Relaxed surfaces of Zr2N4C (P-3m1)

Miller indices refer to the conventional cell with roughly a = 3.6 Å, c = 7.9 Å. A slab's termination, or an adsorbate's site, needn't be the most stable one. Unless it was free, the lattice is the bulk crystal's, which may come from another functional.

A (10-11) slab with NH3 added as an adsorbate (C6H3N25Zr12), relaxed in RPBE with the first 24 atoms held:
46
Lattice="7.1907 0 0 1.7977 8.6993 0 0 0 22.3987" pbc="T T F"
N 1.798 6.834 6.264
N 5.393 6.834 6.264
N 1.798 1.561 6.733
N 5.393 1.561 6.733
C 1.798 2.787 6.955
C 5.393 2.787 6.955
Zr 3.595 5.956 7.018
Zr 7.191 5.956 7.018
N 1.798 4.001 7.223
N 5.393 4.001 7.223
Zr 1.798 8.629 7.245
Zr 5.393 8.629 7.245
N 3.595 7.83 8.035
N 7.191 7.83 8.035
N 3.595 5.391 9.075
N 7.191 5.391 9.075
N 3.595 0.34 9.784
N 7.191 0.34 9.784
Zr 1.798 4.508 9.789
Zr 5.393 4.508 9.789
C 3.595 1.564 9.949
C 7.191 1.564 9.949
Zr 3.595 7.318 10.11
Zr 7.191 7.318 10.11
N 3.592 2.787 10.113
N 7.193 2.787 10.113
N 1.798 6.438 10.846
N 5.393 6.431 10.81
N 1.797 3.991 11.872
N 5.393 3.99 11.853
Zr 3.588 3.203 12.645
Zr 7.197 3.201 12.643
N 3.638 7.846 12.651
N 7.152 7.837 12.653
C 5.369 0.346 12.941
Zr 1.795 5.901 12.932
Zr 5.393 5.86 12.86
C 1.819 0.351 12.951
N 1.793 1.568 13.221
N 5.389 1.566 13.194
N 3.618 4.983 13.644
N 7.167 4.981 13.645
N 1.808 6.947 15.203
H 1.895 7.965 15.231
H 2.597 6.551 15.717
H 8.142 6.69 15.695
